Relaxed structures from a DFT study of the reaction NH2* → NH* + H* (decomposition of an adsorbed fragment; the group's H moves to a surface Si atom that is two bonds from its site) at two neighbouring top atoms (Si-NH2 and bare Si) on otherwise H-covered 4H-SiC(0001)

They can include metastable forms and reference structures, such as a clean host or a free molecule. Learned potentials proposed many of the starting structures, and made any amorphous part.

A slab (C48H24NSi48, net moment 1 μB), relaxed in r2SCAN+rVV10 with the first 36 atoms held:
121
Lattice="10.6518 0 0 -5.3259 9.2247 0 0 0 25" pbc="T T F"
H 1.775 0 6
H 7.101 0 6
H -0.888 1.538 6
H 4.438 1.538 6
H 1.775 3.075 6
H 7.101 3.075 6
H -0.888 4.612 6
H 4.438 4.612 6
H -3.551 6.15 6
H 1.775 6.15 6
H -0.888 7.687 6
H 4.438 7.687 6
C 1.775 0 7.08
C 7.101 0 7.08
C -0.888 1.538 7.08
C 4.438 1.538 7.08
C 1.775 3.075 7.08
C 7.101 3.075 7.08
C -0.888 4.612 7.08
C 4.438 4.612 7.08
C -3.551 6.15 7.08
C 1.775 6.15 7.08
C -0.888 7.687 7.08
C 4.438 7.687 7.08
Si 3.551 0 7.707
Si 8.877 0 7.707
Si 0.888 1.538 7.707
Si 6.213 1.538 7.707
Si -1.775 3.075 7.707
Si 3.551 3.075 7.707
Si 0.888 4.612 7.707
Si 6.213 4.612 7.707
Si -1.775 6.15 7.707
Si 3.551 6.15 7.707
Si -4.438 7.687 7.707
Si 0.888 7.687 7.707
C 3.55 0 9.589
C 8.877 0 9.589
C 0.888 1.538 9.589
C 6.214 1.538 9.588
C -1.775 3.075 9.588
C 3.55 3.075 9.589
C 0.888 4.613 9.589
C 6.213 4.612 9.589
C 3.55 6.149 9.589
C -1.775 6.15 9.589
C -4.439 7.687 9.589
C 0.888 7.687 9.589
Si 0 0 10.223
Si 5.327 0 10.221
Si 2.663 1.538 10.223
Si 7.989 1.537 10.222
Si 0 3.076 10.222
Si 5.325 3.075 10.223
Si -2.663 4.612 10.222
Si 2.663 4.612 10.226
Si 0 6.149 10.224
Si 5.325 6.149 10.223
Si -2.663 7.687 10.222
Si 2.664 7.687 10.224
C 0.001 0.001 12.113
C 5.327 0 12.108
C 2.663 1.538 12.114
C 7.99 1.537 12.112
C 0 3.077 12.111
C 5.325 3.075 12.114
C -2.663 4.613 12.111
C 2.662 4.611 12.118
C 0 6.149 12.114
C 5.324 6.149 12.112
C -2.663 7.687 12.113
C 2.664 7.686 12.114
Si 3.551 0 12.736
Si 8.877 0 12.741
Si 0.888 1.539 12.74
Si 6.214 1.537 12.738
Si -1.775 3.075 12.738
Si 3.55 3.074 12.748
Si 0.887 4.611 12.747
Si 6.214 4.613 12.738
Si 3.55 6.148 12.746
Si -1.775 6.15 12.739
Si -4.439 7.688 12.738
Si 0.888 7.688 12.738
C 3.559 0 14.623
C 8.879 0.001 14.626
C 6.216 1.538 14.623
C 0.889 1.556 14.625
C -1.776 3.075 14.623
C 3.55 3.072 14.637
C 0.885 4.612 14.636
C 6.215 4.613 14.619
C 3.549 6.148 14.634
C -1.777 6.152 14.625
C 0.888 7.689 14.619
C 6.209 7.682 14.625
Si 1.774 0.005 15.216
Si 7.102 -0.001 15.24
Si -0.886 1.54 15.243
Si 4.444 1.535 15.239
Si 7.101 3.077 15.238
Si -0.893 4.613 15.236
Si 7.1 6.148 15.244
Si -0.884 7.686 15.243
Si 4.436 7.687 15.249
Si 1.783 3.09 15.272
Si 4.443 4.612 15.253
Si 1.773 6.154 15.252
H 7.099 -0.001 16.732
H 4.458 1.522 16.733
H 9.751 1.54 16.734
H 7.1 3.077 16.73
H -0.91 4.616 16.731
H 4.495 4.626 16.74
H 7.1 6.144 16.735
H 1.758 6.205 16.739
H -0.881 7.686 16.734
H 4.439 7.693 16.74
N 1.852 3.211 16.978
H 2.477 2.636 17.52
H 1.045 3.482 17.519

A slab (C48H24NSi48, net moment 1 μB), relaxed in r2SCAN+rVV10 with the first 36 atoms held:
121
Lattice="10.6518 0 0 -5.3259 9.2247 0 0 0 25" pbc="T T F"
H 1.775 0 6
H 7.101 0 6
H -0.888 1.538 6
H 4.438 1.538 6
H 1.775 3.075 6
H 7.101 3.075 6
H -0.888 4.612 6
H 4.438 4.612 6
H -3.551 6.15 6
H 1.775 6.15 6
H -0.888 7.687 6
H 4.438 7.687 6
C 1.775 0 7.08
C 7.101 0 7.08
C -0.888 1.538 7.08
C 4.438 1.538 7.08
C 1.775 3.075 7.08
C 7.101 3.075 7.08
C -0.888 4.612 7.08
C 4.438 4.612 7.08
C -3.551 6.15 7.08
C 1.775 6.15 7.08
C -0.888 7.687 7.08
C 4.438 7.687 7.08
Si 3.551 0 7.707
Si 8.877 0 7.707
Si 0.888 1.538 7.707
Si 6.213 1.538 7.707
Si -1.775 3.075 7.707
Si 3.551 3.075 7.707
Si 0.888 4.612 7.707
Si 6.213 4.612 7.707
Si -1.775 6.15 7.707
Si 3.551 6.15 7.707
Si -4.438 7.687 7.707
Si 0.888 7.687 7.707
C 3.55 0.001 9.589
C 8.877 0 9.588
C 0.888 1.538 9.589
C 6.213 1.538 9.589
C -1.775 3.075 9.588
C 3.55 3.075 9.589
C 0.888 4.613 9.588
C 6.213 4.612 9.588
C 3.55 6.15 9.588
C -1.775 6.15 9.589
C -4.438 7.687 9.589
C 0.887 7.687 9.588
Si 0 0 10.223
Si 5.326 0 10.223
Si 2.663 1.538 10.225
Si 7.989 1.537 10.222
Si 0 3.076 10.222
Si 5.325 3.075 10.223
Si -2.663 4.613 10.222
Si 2.663 4.612 10.224
Si 0 6.149 10.223
Si 5.325 6.149 10.221
Si -2.662 7.688 10.224
Si 2.663 7.687 10.222
C 0 0 12.114
C 5.326 0 12.112
C 2.662 1.539 12.118
C 7.99 1.537 12.11
C -0.001 3.076 12.11
C 5.325 3.075 12.114
C -2.663 4.613 12.112
C 2.663 4.612 12.114
C 0.001 6.149 12.113
C 5.325 6.149 12.109
C -2.662 7.688 12.115
C 2.663 7.687 12.112
Si 3.55 0.002 12.744
Si 8.876 -0.001 12.739
Si 0.886 1.539 12.741
Si 6.214 1.537 12.738
Si -1.775 3.075 12.737
Si 3.55 3.076 12.747
Si 0.889 4.61 12.744
Si 6.214 4.613 12.738
Si 3.551 6.15 12.738
Si -1.774 6.15 12.741
Si -4.438 7.687 12.738
Si 0.887 7.687 12.74
C 3.558 0.003 14.635
C 0.88 1.547 14.628
C 6.217 1.537 14.618
C -1.776 3.076 14.622
C 3.551 3.077 14.636
C 0.894 4.602 14.629
C 6.215 4.612 14.624
C -1.774 6.15 14.627
C 3.55 6.15 14.623
C 0.888 7.685 14.625
C 6.21 7.679 14.622
C 3.55 9.223 14.625
Si 1.772 -0.001 15.232
Si 7.1 -0.001 15.24
Si 9.758 1.538 15.236
Si 7.101 3.073 15.238
Si -0.884 4.611 15.241
Si 4.442 4.616 15.236
Si -3.549 6.148 15.245
Si 1.775 6.145 15.24
Si -0.886 7.686 15.249
Si 4.438 7.686 15.244
Si 4.446 1.539 15.255
Si 1.783 3.061 15.269
H 7.1 0.002 16.732
H 4.501 1.529 16.741
H 9.743 1.536 16.731
H 7.101 3.072 16.73
H -0.898 4.61 16.733
H 4.453 4.63 16.731
H 7.1 6.146 16.736
H 1.781 6.159 16.732
H -0.88 7.679 16.74
H 4.436 7.685 16.735
N 1.852 2.918 16.974
H 1.042 2.652 17.512
H 2.487 3.476 17.525
